Relaxed point defects in ZnGa3ON3 (P1)

Each is one defect in a periodic cell, named by the atoms that it adds and removes. Nearby atoms may have rearranged, and its site needn't be the most stable one. Unless it was free, the lattice is the bulk crystal's, which may come from another functional.

One O vacancy (Ga36N36O11Zn12, charge +2), relaxed in r2SCAN:
95
Lattice="9.5924 -5.5389 0.0004 0.0018 11.0775 0.0001 6.3851 -0.0126 10.3934" pbc="T T T"
Zn 6.415 0.007 0.027
Zn 3.207 5.521 0.032
Zn 9.587 5.537 0.013
Ga 4.732 8.234 0.042
Ga 7.972 -2.774 0.065
Ga 3.083 -0.011 0.076
Ga 9.499 -0.014 0.06
Ga 1.539 2.698 0.058
Ga 4.755 2.741 0.05
Ga 7.924 2.694 0.053
Ga 6.292 5.493 0.079
Ga 1.534 8.305 0.065
N 7.923 -2.85 1.983
N 3.186 -0.004 1.983
N 9.575 0.004 1.972
N 1.546 2.737 2.007
N 4.738 2.691 1.979
N 7.941 2.737 1.99
N 6.382 5.539 1.978
N 1.537 8.222 1.981
N 4.742 8.275 1.974
O 6.284 -0.007 2.071
O 3.09 5.54 2.072
O 9.483 5.53 2.077
Ga 9.501 -3.689 2.639
Zn 7.984 -0.981 2.572
Ga 11.086 -0.942 2.639
Ga 3.174 1.806 2.627
Ga 9.549 1.812 2.646
Zn 4.788 4.555 2.574
Ga 6.348 7.348 2.642
Zn 1.591 10.088 2.57
Ga 4.699 -0.965 2.659
Ga 6.321 1.859 2.654
Ga 7.888 4.572 2.66
Ga 3.122 7.405 2.662
N 9.498 -3.743 4.585
N 4.746 -0.916 4.583
N 11.138 -0.899 4.584
N 3.184 1.793 4.591
N 6.317 1.792 4.573
N 9.566 1.795 4.58
N 7.937 4.625 4.582
N 3.115 7.334 4.579
N 6.364 7.334 4.573
O 7.939 -0.965 4.682
O 4.738 4.574 4.682
O 11.132 4.583 4.684
Zn 11.142 -2.796 4.929
Ga 9.577 0.008 5.247
Ga 12.698 0.003 5.248
Ga 4.757 2.673 5.222
Zn 7.944 2.739 5.168
Ga 11.13 2.667 5.231
Ga 6.388 5.545 5.249
Ga 9.483 5.53 5.236
Ga 12.787 5.529 5.232
Ga 7.917 8.215 5.222
Zn 4.745 8.276 5.171
Ga 6.294 0.001 5.252
N 6.388 -0.017 7.177
N 9.475 -0.028 7.173
N 12.795 -0.03 7.177
N 4.78 2.735 7.171
N 11.13 2.737 7.175
N 6.285 5.518 7.168
N 9.587 5.513 7.166
N 12.675 5.512 7.16
N 7.886 8.276 7.171
O 7.954 2.674 7.276
O 4.718 8.216 7.274
Ga 9.561 1.795 7.843
Zn 7.909 4.599 7.8
Zn 14.357 4.603 7.799
Ga 6.302 7.305 7.84
Ga 13.051 -3.92 7.927
Ga 7.927 -0.956 7.857
Ga 14.347 -0.958 7.858
Zn 11.135 -0.657 7.898
Ga 6.368 1.769 7.868
Ga 12.7 1.797 7.86
Ga 11.134 4.574 7.856
Ga 9.216 7.164 7.939
N 12.734 -3.733 9.775
N 7.972 -0.992 9.782
N 14.373 -0.993 9.782
N 9.533 1.808 9.779
N 6.334 1.86 9.779
N 12.722 1.854 9.769
N 11.17 4.542 9.778
N 6.335 7.353 9.773
N 9.522 7.4 9.763
O 11.075 -1.009 9.855
O 7.891 4.543 9.865
O 14.273 4.538 9.858

One O vacancy (Ga36N36O11Zn12, charge +1, atomic moments summing to 0.5 μB), relaxed in r2SCAN:
95
Lattice="9.5924 -5.5389 0.0004 0.0018 11.0775 0.0001 6.3851 -0.0126 10.3934" pbc="T T T"
Zn 6.406 -0.002 0.009
Ga 1.538 2.692 0.046
Ga 4.754 2.741 0.048
Ga 7.928 2.693 0.045
Zn 3.203 5.529 0.006
Zn 9.59 5.534 0.008
Ga 7.963 -2.785 0.052
Ga 3.097 -0.019 0.063
Ga 9.501 -0.019 0.06
Ga 6.297 5.51 0.06
Ga 4.734 8.234 0.06
Ga 1.546 8.293 0.051
N 7.927 -2.851 1.981
N 3.187 -0.002 1.977
N 9.58 0 1.976
N 1.547 2.736 1.995
N 4.734 2.689 1.98
N 7.941 2.737 1.988
N 6.383 5.541 1.971
N 1.539 8.222 1.977
N 4.744 8.277 1.994
O 6.282 -0.006 2.07
O 3.089 5.539 2.069
O 9.484 5.534 2.078
Ga 9.512 -3.681 2.648
Zn 7.983 -0.982 2.568
Ga 11.09 -0.958 2.648
Ga 3.162 1.81 2.634
Ga 9.55 1.811 2.643
Zn 4.788 4.557 2.567
Ga 6.354 7.348 2.645
Zn 1.593 10.089 2.567
Ga 4.695 -0.962 2.665
Ga 6.32 1.861 2.654
Ga 7.889 4.574 2.657
Ga 3.122 7.402 2.664
N 9.504 -3.738 4.586
N 4.741 -0.915 4.589
N 11.138 -0.911 4.586
N 3.173 1.797 4.588
N 6.314 1.794 4.574
N 9.565 1.795 4.579
N 7.939 4.625 4.582
N 3.115 7.33 4.583
N 6.366 7.336 4.578
O 7.935 -0.958 4.677
O 4.739 4.576 4.676
O 11.133 4.579 4.678
Zn 11.14 -2.799 5.087
Ga 4.748 2.672 5.231
Zn 7.941 2.739 5.184
Ga 11.13 2.667 5.234
Ga 9.486 5.535 5.245
Ga 12.783 5.536 5.249
Ga 7.922 8.218 5.231
Zn 4.745 8.275 5.188
Ga 6.29 0.003 5.259
Ga 9.581 0.006 5.251
Ga 12.694 -0.002 5.257
Ga 6.389 5.544 5.253
N 6.384 -0.017 7.179
N 9.491 -0.042 7.173
N 12.777 -0.041 7.183
N 4.751 2.739 7.173
N 11.131 2.731 7.175
N 6.291 5.517 7.169
N 9.591 5.526 7.17
N 12.671 5.529 7.168
N 7.913 8.279 7.173
O 7.948 2.669 7.288
O 4.728 8.209 7.289
Ga 7.929 -0.953 7.849
Ga 14.345 -0.955 7.85
Zn 11.133 -0.882 7.825
Ga 9.566 1.771 7.84
Zn 7.933 4.623 7.802
Ga 11.135 4.576 7.848
Zn 14.333 4.629 7.799
Ga 6.343 7.306 7.842
Ga 12.823 -3.785 7.857
Ga 6.324 1.773 7.866
Ga 12.696 1.776 7.862
Ga 9.416 7.282 7.878
N 12.728 -3.724 9.78
N 7.974 -0.994 9.781
N 14.376 -0.995 9.781
N 9.535 1.804 9.777
N 6.331 1.856 9.778
N 12.723 1.853 9.774
N 11.173 4.54 9.777
N 6.338 7.347 9.777
N 9.532 7.402 9.77
O 11.079 -1.013 9.853
O 7.889 4.537 9.866
O 14.276 4.537 9.862

One N vacancy (Ga36N35O12Zn12, charge +3), loosely relaxed in r2SCAN:
95
Lattice="9.5924 -5.5389 0.0004 0.0018 11.0775 0.0001 6.3851 -0.0126 10.3934" pbc="T T T"
Zn 6.391 0.012 0.006
Ga 7.927 2.688 0.049
Zn 3.216 5.545 0.015
Ga 4.721 8.236 0.044
Ga 1.561 8.273 0.049
Ga 3.113 -0.019 0.065
Ga 9.495 -0.009 0.064
Ga 4.768 2.739 0.052
Ga 6.295 5.515 0.06
N 7.901 -2.824 1.985
N 3.187 -0.004 1.979
N 9.575 -0.002 1.977
N 1.579 2.746 1.973
N 4.73 2.687 1.983
N 7.943 2.737 1.994
N 6.391 5.538 1.977
N 1.537 8.21 1.976
N 4.745 8.273 1.989
Ga 9.526 -3.686 2.109
O 6.277 -0.001 2.076
O 3.084 5.519 2.077
O 9.498 5.533 2.115
Zn 1.617 10.066 2.542
Ga 11.078 -0.953 2.644
Zn 7.97 -0.948 2.555
Ga 3.173 1.794 2.634
Ga 9.551 1.811 2.639
Ga 6.316 1.864 2.643
Zn 4.788 4.552 2.56
Ga 7.885 4.565 2.633
Ga 6.336 7.339 2.612
Ga 3.123 7.385 2.636
Ga 4.696 -0.964 2.658
N 4.748 -0.918 4.591
N 11.096 -0.922 4.575
N 3.148 1.769 4.579
N 6.296 1.82 4.57
N 9.56 1.8 4.582
N 7.938 4.641 4.565
N 3.13 7.303 4.556
N 6.383 7.323 4.551
O 7.903 -0.926 4.675
O 11.145 4.535 4.67
O 4.747 4.578 4.682
Ga 11.158 2.602 5.241
Zn 7.923 2.698 5.208
Zn 4.703 8.279 5.196
Zn 11.399 -2.644 5.323
Ga 9.571 0.021 5.277
Ga 12.698 -0.004 5.263
Ga 6.243 0.06 5.287
Ga 4.743 2.68 5.252
Ga 6.381 5.538 5.276
Ga 12.786 5.518 5.275
Ga 9.501 5.118 5.399
Ga 7.579 8.434 5.367
N 6.385 -0.006 7.204
N 9.492 -0.018 7.178
N 12.776 -0.026 7.173
N 4.731 2.732 7.194
N 11.138 2.731 7.17
N 6.293 5.522 7.173
N 9.604 5.514 7.197
N 12.687 5.513 7.179
N 7.937 8.287 7.188
O 11.129 -2.874 7.269
O 7.934 2.683 7.31
O 4.75 8.204 7.271
Zn 11.133 -0.887 7.84
Ga 14.327 -0.948 7.841
Ga 9.574 1.776 7.837
Zn 7.913 4.636 7.845
Zn 14.331 4.62 7.805
Ga 12.767 -3.783 7.855
Ga 7.953 -0.915 7.87
Ga 6.305 1.791 7.892
Ga 12.707 1.771 7.862
Ga 11.182 4.558 7.878
Ga 6.341 7.297 7.872
Ga 9.512 7.322 7.857
N 12.719 -3.733 9.782
N 7.994 -1.006 9.787
N 14.369 -0.971 9.773
N 9.554 1.802 9.769
N 12.73 1.861 9.769
N 11.174 4.537 9.793
N 6.34 7.354 9.785
N 9.527 7.393 9.755
O 11.084 -1.004 9.875
N 6.329 1.865 9.854
O 14.276 4.535 9.875
O 7.891 4.558 9.871
Zn 6.384 11.011 10.311
Ga 14.282 -2.761 10.391
Ga 7.982 2.715 10.38

One N vacancy (Ga36N35O12Zn12, charge -3), loosely relaxed in r2SCAN:
95
Lattice="9.5924 -5.5389 0.0004 0.0018 11.0775 0.0001 6.3851 -0.0126 10.3934" pbc="T T T"
Ga 7.938 -2.817 0.032
Zn 6.393 -0.018 0.016
Zn 3.161 5.511 0.02
Ga 9.54 -0.059 0.086
Ga 3.077 0.01 0.092
Ga 4.715 2.741 0.065
Ga 7.916 2.662 0.062
Ga 6.285 5.51 0.054
Ga 4.715 8.239 0.054
Ga 1.557 8.281 0.056
Ga 1.392 2.624 0.218
N 7.962 -2.888 1.96
N 9.716 -0.076 2.001
N 3.174 0.108 2.005
N 4.762 2.681 1.986
N 7.95 2.663 2.002
O 9.422 5.372 2.019
N 6.388 5.534 1.967
N 1.552 8.252 1.987
N 4.77 8.341 1.996
O 6.33 -0.026 2.085
O 3.214 5.683 2.056
Ga 9.676 -3.764 2.473
Zn 8.079 -1.024 2.558
Ga 9.605 1.755 2.645
Zn 4.781 4.559 2.563
Ga 6.384 7.355 2.635
Zn 1.595 10.141 2.56
Ga 4.685 -0.894 2.655
Ga 6.315 1.829 2.661
Ga 3.012 2.047 2.686
Ga 1.762 4.427 2.652
Ga 7.866 4.52 2.658
Ga 3.154 7.465 2.678
N 9.517 -3.742 4.492
N 4.738 -0.907 4.582
N 11.141 -0.886 4.636
N 3.16 1.806 4.634
N 6.305 1.796 4.584
N 9.567 1.803 4.578
N 7.931 4.624 4.582
N 6.368 7.343 4.573
N 3.119 7.359 4.602
O 7.943 -0.955 4.663
O 4.737 4.597 4.68
O 11.139 4.574 4.676
Zn 11.112 -2.787 5.187
Ga 6.297 -0.008 5.241
Ga 4.725 2.688 5.23
Zn 7.942 2.74 5.179
Ga 11.123 2.68 5.248
Ga 9.496 5.559 5.218
Ga 7.962 8.206 5.194
Zn 4.756 8.29 5.198
Ga 9.593 0.014 5.261
Ga 12.685 0.017 5.28
Ga 6.385 5.551 5.251
Ga 12.778 5.552 5.253
N 6.383 -0.034 7.153
N 9.472 0.001 7.187
N 12.781 -0.009 7.207
N 11.11 2.73 7.193
N 4.714 2.756 7.167
N 6.283 5.526 7.166
N 9.581 5.524 7.153
N 12.678 5.516 7.179
N 7.932 8.272 7.16
O 11.117 -2.857 7.304
O 7.92 2.67 7.253
O 4.734 8.207 7.299
Ga 12.748 -3.758 7.831
Ga 7.936 -0.958 7.837
Zn 11.12 -0.897 7.811
Ga 6.284 1.775 7.807
Zn 7.935 4.622 7.809
Ga 11.124 4.585 7.842
Zn 14.328 4.63 7.803
Ga 6.368 7.311 7.847
Ga 14.339 -0.948 7.858
Ga 9.522 1.791 7.877
Ga 12.687 1.786 7.875
Ga 9.495 7.311 7.853
N 6.242 1.8 9.678
N 12.697 -3.735 9.772
N 7.975 -1.005 9.774
N 14.373 -0.999 9.795
N 9.479 1.823 9.81
N 12.698 1.844 9.786
O 7.871 4.508 9.833
N 11.159 4.536 9.775
N 6.335 7.332 9.792
N 9.519 7.387 9.768
O 11.06 -0.994 9.883
O 14.25 4.495 9.86
Zn 15.952 5.505 10.381

One N vacancy (Ga36N35O12Zn12, charge +1), loosely relaxed in r2SCAN:
95
Lattice="9.5924 -5.5389 0.0004 0.0018 11.0775 0.0001 6.3851 -0.0126 10.3934" pbc="T T T"
Ga 7.957 -2.797 0.049
Ga 1.529 2.686 0.043
Ga 4.754 2.743 0.043
Ga 7.932 2.693 0.04
Zn 3.2 5.532 0.007
Zn 0.003 11.073 0.002
Ga 3.103 -0.024 0.054
Ga 9.5 -0.017 0.05
Ga 6.294 5.519 0.051
Ga 4.734 8.234 0.055
Ga 1.556 8.282 0.05
N 7.934 -2.852 2.009
N 3.188 -0.003 1.97
N 9.579 0.003 1.969
N 1.545 2.734 2.01
N 4.726 2.689 1.978
N 7.942 2.74 1.99
N 6.38 5.539 1.97
N 1.536 8.221 1.981
N 4.746 8.276 2
O 6.281 0 2.072
O 3.081 5.529 2.08
O 9.492 5.557 2.118
Zn 7.978 -0.965 2.556
Ga 3.162 1.801 2.64
Ga 9.551 1.811 2.642
Zn 4.785 4.555 2.565
Ga 7.885 4.575 2.646
Ga 6.347 7.344 2.639
Zn 1.607 10.082 2.563
Ga 9.521 -3.668 2.659
Ga 4.695 -0.96 2.662
Ga 11.079 -0.954 2.659
Ga 6.314 1.866 2.653
Ga 3.121 7.396 2.661
N 11.102 -0.957 4.591
N 4.745 -0.918 4.585
N 3.113 1.789 4.582
N 6.291 1.811 4.577
N 9.561 1.798 4.577
N 7.958 4.657 4.572
N 3.123 7.312 4.583
N 6.41 7.336 4.576
O 7.937 -0.96 4.671
O 4.737 4.579 4.675
O 11.141 4.577 4.67
Zn 11.058 -2.845 5.169
Ga 4.707 2.674 5.24
Zn 7.938 2.747 5.19
Ga 11.133 2.654 5.242
Ga 7.951 8.231 5.233
Zn 4.756 8.271 5.193
Ga 6.282 0.011 5.266
Ga 9.576 0.014 5.266
Ga 12.672 -0.025 5.269
Ga 6.387 5.541 5.266
Ga 9.514 5.516 5.26
Ga 12.792 5.534 5.265
O 11.117 -2.877 7.243
N 6.388 -0.015 7.181
N 9.487 -0.014 7.179
N 12.779 -0.026 7.185
N 4.727 2.734 7.176
N 11.132 2.734 7.177
N 6.291 5.515 7.174
N 9.597 5.541 7.165
N 12.689 5.52 7.177
N 7.958 8.271 7.167
O 7.937 2.677 7.284
O 4.747 8.209 7.282
Ga 12.755 -3.762 7.837
Ga 14.333 -0.959 7.848
Ga 7.941 -0.944 7.842
Zn 11.129 -0.911 7.801
Ga 9.56 1.78 7.843
Zn 7.943 4.628 7.796
Ga 11.15 4.579 7.839
Zn 14.336 4.629 7.803
Ga 6.367 7.311 7.829
Ga 6.303 1.783 7.856
Ga 12.705 1.775 7.856
Ga 9.51 7.322 7.881
N 12.728 -3.726 9.78
N 7.973 -1.001 9.779
N 14.374 -1.002 9.787
N 9.531 1.808 9.783
N 6.326 1.851 9.776
N 12.726 1.858 9.771
N 11.17 4.542 9.773
N 6.342 7.35 9.769
N 9.53 7.394 9.784
O 11.081 -1.008 9.866
O 7.887 4.531 9.87
O 14.281 4.54 9.877
Zn 12.784 -0.014 10.39

One N vacancy (Ga36N35O12Zn12, charge -1), loosely relaxed in r2SCAN:
95
Lattice="9.5924 -5.5389 0.0004 0.0018 11.0775 0.0001 6.3851 -0.0126 10.3934" pbc="T T T"
Zn 9.604 -5.513 0.049
Ga 9.497 -0.009 0.049
Ga 7.944 2.703 0.048
Ga 4.722 8.229 0.042
Ga 3.092 -0.027 0.05
Ga 1.507 2.685 0.065
Ga 4.751 2.733 0.057
Ga 6.311 5.52 0.075
Ga 1.553 8.291 0.051
N 7.817 -2.776 1.876
N 3.164 -0.001 1.964
N 9.574 0.017 1.97
N 1.513 2.742 2.01
N 4.711 2.695 1.986
N 7.948 2.775 2.003
N 6.388 5.544 1.992
N 1.518 8.251 1.982
N 4.708 8.282 1.988
O 6.255 0.038 2.06
O 3.065 5.533 2.084
O 9.477 5.673 2.15
Zn 7.954 -0.943 2.562
Ga 3.131 1.808 2.644
Zn 4.782 4.565 2.57
Zn 11.147 4.586 2.604
Ga 6.329 7.37 2.623
Ga 4.677 -0.95 2.655
Ga 11.065 -0.97 2.686
Ga 9.549 1.821 2.657
Ga 6.311 1.897 2.667
Ga 7.927 4.632 2.704
Ga 3.096 7.401 2.663
Ga 9.383 -3.465 2.761
N 11.109 -1.046 4.62
N 4.753 -0.919 4.577
O 7.908 -0.861 4.648
N 3.15 1.779 4.575
N 6.318 1.843 4.587
N 9.584 1.775 4.588
N 8.053 4.695 4.626
N 3.14 7.265 4.581
N 6.414 7.342 4.557
O 11.224 4.464 4.678
O 4.763 4.577 4.678
Ga 8.085 -2.857 5.029
Zn 10.945 -3.067 5.165
Ga 4.714 2.676 5.228
Zn 7.984 2.783 5.191
Zn 4.773 8.261 5.178
Ga 12.668 -0.072 5.259
Ga 6.285 0.029 5.25
Ga 9.586 -0.02 5.255
Ga 11.163 2.618 5.256
Ga 12.781 5.516 5.257
Ga 6.448 5.555 5.252
Ga 9.674 5.645 5.358
N 7.989 8.256 7.071
N 6.382 -0.029 7.171
N 9.49 -0.025 7.176
N 12.778 -0.038 7.179
N 4.722 2.72 7.172
N 11.149 2.7 7.198
N 6.293 5.511 7.16
N 12.685 5.49 7.179
O 11.119 -2.886 7.29
O 7.932 2.644 7.283
N 9.576 5.438 7.308
O 4.754 8.199 7.28
Ga 12.74 -3.784 7.818
Ga 7.942 -0.978 7.805
Ga 14.339 -0.958 7.819
Zn 11.13 -0.935 7.787
Ga 6.3 1.763 7.844
Ga 9.562 1.764 7.844
Zn 7.913 4.592 7.818
Zn 14.338 4.621 7.803
Ga 6.404 7.316 7.785
Ga 12.721 1.755 7.863
Ga 11.152 4.544 7.882
Ga 9.503 7.275 7.857
N 14.376 -0.978 9.748
N 6.347 7.359 9.746
N 12.706 -3.743 9.754
N 7.959 -0.996 9.761
N 9.52 1.808 9.787
N 6.313 1.861 9.756
N 12.736 1.86 9.782
N 11.191 4.531 9.818
N 9.515 7.397 9.779
O 11.078 -1.003 9.867
O 7.871 4.527 9.896
O 14.299 4.548 9.884
Ga 14.308 -2.793 10.379
Zn 12.786 -0.018 10.392
Zn 9.579 5.515 10.387

One N vacancy (Ga36N35O12Zn12, charge +2, atomic moments summing to 0.6 μB), loosely relaxed in r2SCAN:
95
Lattice="9.5924 -5.5389 0.0004 0.0018 11.0775 0.0001 6.3851 -0.0126 10.3934" pbc="T T T"
Ga 7.941 -2.781 0.016
Ga 1.55 2.698 0.015
Ga 4.76 2.741 0.044
Ga 7.931 2.691 0.041
Zn 3.206 5.536 0.01
Ga 3.107 -0.021 0.058
Ga 9.499 -0.013 0.054
Ga 6.296 5.517 0.053
Ga 4.73 8.237 0.05
Ga 1.557 8.28 0.05
N 7.911 -2.835 1.994
N 3.184 -0.004 1.974
N 9.576 0.002 1.971
N 1.561 2.74 1.997
N 4.727 2.689 1.979
N 7.942 2.737 1.99
N 6.383 5.538 1.972
N 1.535 8.218 1.98
N 4.742 8.276 1.995
O 6.277 0 2.073
O 3.081 5.525 2.08
O 9.491 5.548 2.112
Ga 9.519 -3.669 2.435
Zn 7.97 -0.95 2.557
Ga 3.171 1.795 2.636
Ga 9.551 1.811 2.641
Ga 6.314 1.865 2.646
Zn 4.784 4.554 2.562
Ga 7.881 4.567 2.636
Ga 6.333 7.339 2.626
Ga 3.119 7.392 2.65
Zn 1.61 10.075 2.558
Ga 4.693 -0.961 2.659
Ga 11.077 -0.948 2.653
N 4.745 -0.919 4.585
N 11.097 -0.937 4.584
N 3.13 1.776 4.579
N 6.296 1.811 4.572
N 9.561 1.8 4.579
N 7.944 4.645 4.566
N 3.128 7.308 4.572
N 6.393 7.328 4.563
O 7.924 -0.946 4.671
O 4.737 4.577 4.676
O 11.14 4.558 4.674
Ga 11.144 2.629 5.244
Ga 4.725 2.673 5.242
Zn 7.934 2.724 5.198
Zn 4.736 8.276 5.198
Zn 11.228 -2.748 5.257
Ga 6.267 0.024 5.274
Ga 9.569 0.021 5.273
Ga 12.683 -0.015 5.269
Ga 9.503 5.35 5.325
Ga 6.377 5.537 5.268
Ga 12.79 5.523 5.271
Ga 7.816 8.303 5.281
N 6.388 -0.012 7.187
N 9.489 -0.014 7.18
N 12.777 -0.026 7.181
N 4.728 2.732 7.178
N 11.135 2.732 7.174
N 6.291 5.517 7.172
N 9.6 5.531 7.189
N 12.689 5.517 7.179
N 7.95 8.279 7.179
O 11.125 -2.874 7.267
O 7.938 2.681 7.289
O 4.748 8.208 7.276
Ga 12.765 -3.772 7.849
Ga 14.33 -0.957 7.844
Zn 11.13 -0.897 7.824
Ga 9.566 1.78 7.842
Zn 7.928 4.628 7.817
Zn 14.337 4.626 7.807
Ga 6.355 7.305 7.845
Ga 7.945 -0.93 7.855
Ga 6.304 1.786 7.864
Ga 12.706 1.774 7.858
Ga 11.166 4.567 7.856
Ga 9.51 7.325 7.879
N 12.726 -3.729 9.783
N 7.983 -1.003 9.783
N 14.373 -0.989 9.78
N 9.538 1.807 9.779
N 6.329 1.856 9.792
N 12.728 1.859 9.77
N 11.172 4.54 9.781
N 6.342 7.351 9.773
N 9.53 7.394 9.778
O 11.083 -1.005 9.873
O 7.889 4.54 9.872
O 14.282 4.539 9.878
Zn 12.783 -0.009 10.392
Zn 6.391 11.045 10.36

One Zn vacancy (Ga36N36O12Zn11, charge -2), relaxed in r2SCAN:
95
Lattice="9.5924 -5.5389 0.0004 0.0018 11.0775 0.0001 6.3851 -0.0126 10.3934" pbc="T T T"
Zn 9.592 -5.529 0.016
Ga 7.931 2.686 0.049
Zn 3.184 5.526 0.022
Ga 7.956 -2.769 0.099
Ga 3.104 -0.027 0.064
Zn 6.439 -0.023 0.08
Ga 9.478 -0.038 0.109
Ga 1.533 2.69 0.051
Ga 4.763 2.739 0.055
Ga 6.297 5.529 0.071
Ga 4.732 8.232 0.051
Ga 1.549 8.279 0.051
N 9.646 0.026 1.947
N 7.938 -2.903 1.957
N 3.172 -0.003 1.979
O 6.176 0.053 2.019
N 1.558 2.732 1.99
N 4.733 2.696 1.984
N 7.939 2.738 1.989
N 6.373 5.531 1.982
N 1.534 8.241 1.982
N 4.741 8.272 1.991
O 3.108 5.534 2.083
O 9.491 5.519 2.079
Ga 9.485 -3.633 2.647
Ga 4.727 -0.95 2.645
Ga 3.158 1.81 2.637
Ga 6.324 1.816 2.643
Ga 9.546 1.763 2.629
Zn 4.786 4.555 2.572
Ga 3.117 7.4 2.646
Ga 6.396 7.382 2.629
Zn 1.588 10.095 2.573
Ga 11.038 -0.958 2.651
Ga 7.892 4.576 2.651
N 9.514 -3.746 4.579
N 4.741 -0.916 4.583
N 11.138 -0.919 4.586
N 3.172 1.796 4.579
N 6.312 1.791 4.575
N 9.567 1.792 4.579
N 7.943 4.621 4.582
N 3.113 7.335 4.574
N 6.371 7.336 4.577
O 4.739 4.578 4.683
O 11.135 4.575 4.689
O 7.935 -0.966 4.82
Zn 11.136 -2.801 5.181
Ga 6.323 -0.022 5.232
Ga 9.551 -0.02 5.226
Ga 4.745 2.663 5.228
Zn 7.943 2.73 5.173
Ga 11.124 2.661 5.232
Ga 6.395 5.553 5.245
Ga 7.939 8.244 5.204
Zn 4.75 8.275 5.174
Ga 12.675 -0.002 5.251
Ga 9.485 5.547 5.253
Ga 12.794 5.542 5.251
N 6.376 -0.014 7.18
N 9.493 -0.017 7.174
N 12.784 -0.019 7.171
N 4.732 2.733 7.167
N 11.134 2.733 7.177
N 6.291 5.517 7.16
N 9.585 5.516 7.178
N 12.682 5.521 7.171
N 7.934 8.262 7.178
O 11.132 -2.868 7.29
O 7.94 2.667 7.281
O 4.736 8.207 7.284
Ga 12.76 -3.761 7.842
Ga 7.936 -0.957 7.826
Ga 14.338 -0.956 7.84
Zn 11.133 -0.903 7.804
Ga 9.564 1.767 7.838
Zn 7.935 4.625 7.801
Ga 11.138 4.583 7.844
Zn 14.331 4.63 7.796
Ga 6.367 7.309 7.837
Ga 6.302 1.778 7.858
Ga 12.703 1.77 7.863
Ga 9.499 7.316 7.856
N 12.725 -3.729 9.771
N 7.973 -0.996 9.774
N 14.377 -0.999 9.751
N 9.54 1.805 9.778
N 12.728 1.847 9.771
N 6.332 1.863 9.763
O 7.892 4.52 9.845
N 11.173 4.542 9.779
N 6.332 7.347 9.769
N 9.525 7.388 9.773
O 11.078 -1.008 9.861
O 14.275 4.538 9.869

One Zn vacancy (Ga36N36O12Zn11, charge -1, atomic moments summing to 0.7 μB), loosely relaxed in r2SCAN:
95
Lattice="9.5924 -5.5389 0.0004 0.0018 11.0775 0.0001 6.3851 -0.0126 10.3934" pbc="T T T"
Zn 9.594 -5.536 0.005
Ga 7.958 -2.765 0.033
Ga 1.54 2.69 0.043
Ga 7.928 2.688 0.047
Zn 3.19 5.53 0.012
Ga 4.731 8.238 0.048
Ga 1.548 8.278 0.046
Ga 3.105 -0.025 0.062
Zn 6.425 -0.012 0.076
Ga 9.478 -0.035 0.067
Ga 4.764 2.74 0.054
Ga 6.3 5.53 0.06
N 7.953 -2.951 1.921
N 9.657 0.006 1.93
N 3.162 -0.007 1.979
O 6.184 0.045 2.024
N 1.561 2.73 1.986
N 4.736 2.707 1.985
N 7.934 2.741 1.99
N 6.392 5.568 1.979
N 1.516 8.213 1.98
N 4.732 8.281 1.992
O 3.096 5.531 2.082
O 9.484 5.535 2.077
Ga 3.166 1.807 2.639
Ga 6.318 1.816 2.648
Ga 9.518 1.769 2.644
Zn 4.793 4.566 2.573
Zn 1.582 10.082 2.572
Ga 9.536 -3.659 2.67
Ga 11.068 -0.98 2.669
Ga 4.717 -0.939 2.653
Ga 7.892 4.576 2.66
Ga 3.111 7.399 2.655
Ga 6.35 7.397 2.658
N 9.511 -3.742 4.585
N 4.74 -0.915 4.586
N 11.135 -0.919 4.59
N 3.171 1.797 4.577
N 6.313 1.791 4.576
N 9.56 1.786 4.579
N 7.943 4.623 4.584
N 3.112 7.335 4.576
N 6.371 7.345 4.584
O 4.742 4.581 4.679
O 11.131 4.574 4.682
O 7.938 -0.972 4.797
Zn 11.141 -2.802 5.195
Ga 6.325 -0.023 5.232
Ga 9.548 -0.023 5.238
Ga 4.745 2.661 5.228
Zn 7.938 2.732 5.182
Ga 11.121 2.661 5.231
Ga 6.395 5.553 5.249
Ga 7.938 8.246 5.225
Zn 4.743 8.281 5.187
Ga 12.676 -0.001 5.253
Ga 9.487 5.544 5.26
Ga 12.792 5.542 5.252
N 6.38 -0.017 7.18
N 9.493 -0.019 7.178
N 12.782 -0.018 7.17
N 4.734 2.735 7.169
N 11.134 2.732 7.174
N 6.292 5.518 7.163
N 9.589 5.519 7.182
N 12.681 5.521 7.173
N 7.937 8.262 7.186
O 11.133 -2.867 7.295
O 7.941 2.668 7.287
O 4.738 8.208 7.289
Ga 12.76 -3.76 7.834
Ga 7.938 -0.957 7.831
Ga 14.335 -0.953 7.828
Zn 11.134 -0.902 7.808
Ga 6.306 1.775 7.848
Ga 9.567 1.768 7.837
Zn 7.939 4.626 7.795
Ga 11.139 4.58 7.844
Zn 14.332 4.631 7.794
Ga 6.367 7.311 7.834
Ga 12.702 1.772 7.862
Ga 9.502 7.316 7.861
N 12.73 -3.724 9.772
N 7.974 -0.998 9.779
N 14.369 -0.991 9.751
N 9.54 1.807 9.778
N 12.728 1.85 9.771
N 6.334 1.861 9.764
N 11.176 4.544 9.783
N 6.332 7.343 9.771
N 9.527 7.391 9.779
O 11.079 -1.007 9.864
O 7.886 4.527 9.852
O 14.277 4.539 9.873
